Relaxed structures: Zn0.5625Cd0.4375Se/Zn0.8125Cd0.125Mg0.0625S0.1875Se0.8125 on Zn0.75Cd0.25Se(001)

Each layer is strained to the substrate's lattice, and an alloy is one quasirandom cell.

Bulk Zn0.8125Cd0.125Mg0.0625S0.1875Se0.8125, strained in its (001) plane (2 Cd, 1 Mg, 3 S, 13 Se and 13 Zn atoms), relaxed in r2SCAN+rVV10:
32
Lattice="8.1515 0 0 0 8.1515 0 0 0 11.0928" pbc="T T T"
Zn 0.036 4.112 0.699
Zn 4.036 4.107 0.715
Zn 0.087 8.119 0.753
Zn 3.987 8.128 0.774
Se 6.118 4.119 2.05
Se 6.11 8.114 2.013
Se 2.027 4.074 2.133
S 2.039 8.148 2.091
Zn 2.007 1.949 3.441
Zn 6.088 6.144 3.439
Zn 2.052 6.193 3.385
Mg 6.168 2.008 3.52
Se 0.023 6.235 4.736
S 0.096 1.89 4.804
Se 4.039 6.137 4.822
Se 3.996 2.019 4.894
Zn 0.106 0.022 6.225
Cd 0.049 4.034 6.154
Zn 4.021 4.101 6.209
Zn 3.982 8.131 6.275
Se 6.131 8.059 7.502
S 2.031 -0.001 7.627
Se 6.019 4.18 7.603
Se 2.127 4.073 7.734
Zn 2.055 1.949 8.988
Zn 2.044 6.2 8.982
Zn 6.1 6.156 9.039
Cd 6.1 2.007 9.057
Se 0.022 6.137 10.386
Se 4.047 6.149 10.415
Se 0.128 2.02 10.497
Se 3.947 2.013 10.525

A superlattice of the two layers (13 Cd, 2 Mg, 5 S, 43 Se and 33 Zn atoms), relaxed in r2SCAN:
96
Lattice="8.1515 0 0 0 8.1515 0 0 0 34.5165" pbc="T T T"
Zn 0.034 0.08 0.613
Zn 4.044 0.023 0.657
Zn 0.059 4.002 0.661
Cd 4.024 4.069 0.707
Se 6.121 0.026 1.948
Se 2.03 0.084 2.067
Se 6.237 4.067 2.111
Se 1.919 3.966 2.262
Zn 2.014 1.953 3.655
Cd 6.115 1.984 3.703
Cd 2.011 6.17 3.695
Cd 6.142 6.185 3.66
Se 0.118 1.906 5.201
Se 3.94 1.924 5.179
Se 4.085 6.217 5.306
Se 8.141 6.209 5.353
Zn 0.031 0.031 6.765
Zn 4.025 0.034 6.757
Cd 0.046 4.009 6.771
Cd 4.023 4.031 6.758
Se 6.113 0.119 8.089
Se 2.019 0 8.222
Se 6.108 3.967 8.34
Se 2.037 4.083 8.472
Zn 2.014 1.971 9.714
Zn 6.135 1.963 9.705
Zn 2.013 6.19 9.735
Cd 6.144 6.197 9.722
Se 4.076 1.898 11.043
Se 8.149 1.997 11.139
Se 3.963 6.244 11.185
Se 0.116 6.129 11.281
Zn 0.032 0.034 12.629
Zn 4.028 0.048 12.63
Zn 0.036 4.018 12.572
Cd 4.043 4.025 12.575
Se 6.105 0.004 13.936
Se 6.226 4.072 14.017
Se 2.031 0.134 14.072
Se 1.927 3.934 14.128
Cd 6.13 2.007 15.635
Cd 2.02 6.122 15.563
Cd 6.128 6.145 15.626
Zn 2.005 2.023 15.652
Se 3.964 2.035 17.132
Se 0.098 2.014 17.19
Se 4.048 6.109 17.229
Se 0.025 6.13 17.263
Zn 0.087 0.01 18.619
Zn 3.985 0.024 18.555
Zn 4.047 4.045 18.56
Zn 0.022 4.061 18.564
Se 6.09 8.141 19.85
S 2.058 0.026 19.923
Se 6.112 4.084 19.922
Se 2.034 4.044 19.977
Zn 2.062 6.195 21.202
Zn 2.012 1.947 21.314
Zn 6.084 6.148 21.258
Mg 6.165 1.996 21.401
Se 0.027 6.24 22.56
S 0.098 1.89 22.67
Se 4.04 6.138 22.659
Se 3.999 2.018 22.763
Cd 0.053 4.051 24.006
Zn 0.114 0.014 24.077
Zn 4.024 4.109 24.062
Zn 3.988 8.123 24.128
Se 6.134 8.057 25.355
Se 6.02 4.182 25.459
S 2.039 8.148 25.481
Se 2.134 4.076 25.589
Zn 2.067 1.947 26.845
Zn 2.058 6.203 26.839
Cd 6.092 2.005 26.914
Zn 6.097 6.159 26.893
Se 0.026 6.14 28.22
Se 0.131 2.024 28.34
Se 4.052 6.166 28.288
Se 3.949 2.002 28.407
Zn 0.043 4.122 29.628
Zn 4.034 4.114 29.662
Zn 0.084 8.118 29.677
Zn 3.989 8.126 29.781
Se 6.131 4.137 30.976
Se 6.155 8.11 30.992
Se 2.019 4.097 31.077
S 1.991 8.143 31.064
Zn 1.95 1.972 32.378
Mg 6.22 2.047 32.44
Zn 6.154 6.128 32.414
Zn 2.003 6.191 32.379
Se 4.009 1.947 33.694
Se 4.059 6.215 33.716
S 0.087 2.05 33.825
Se 0.026 6.11 33.836
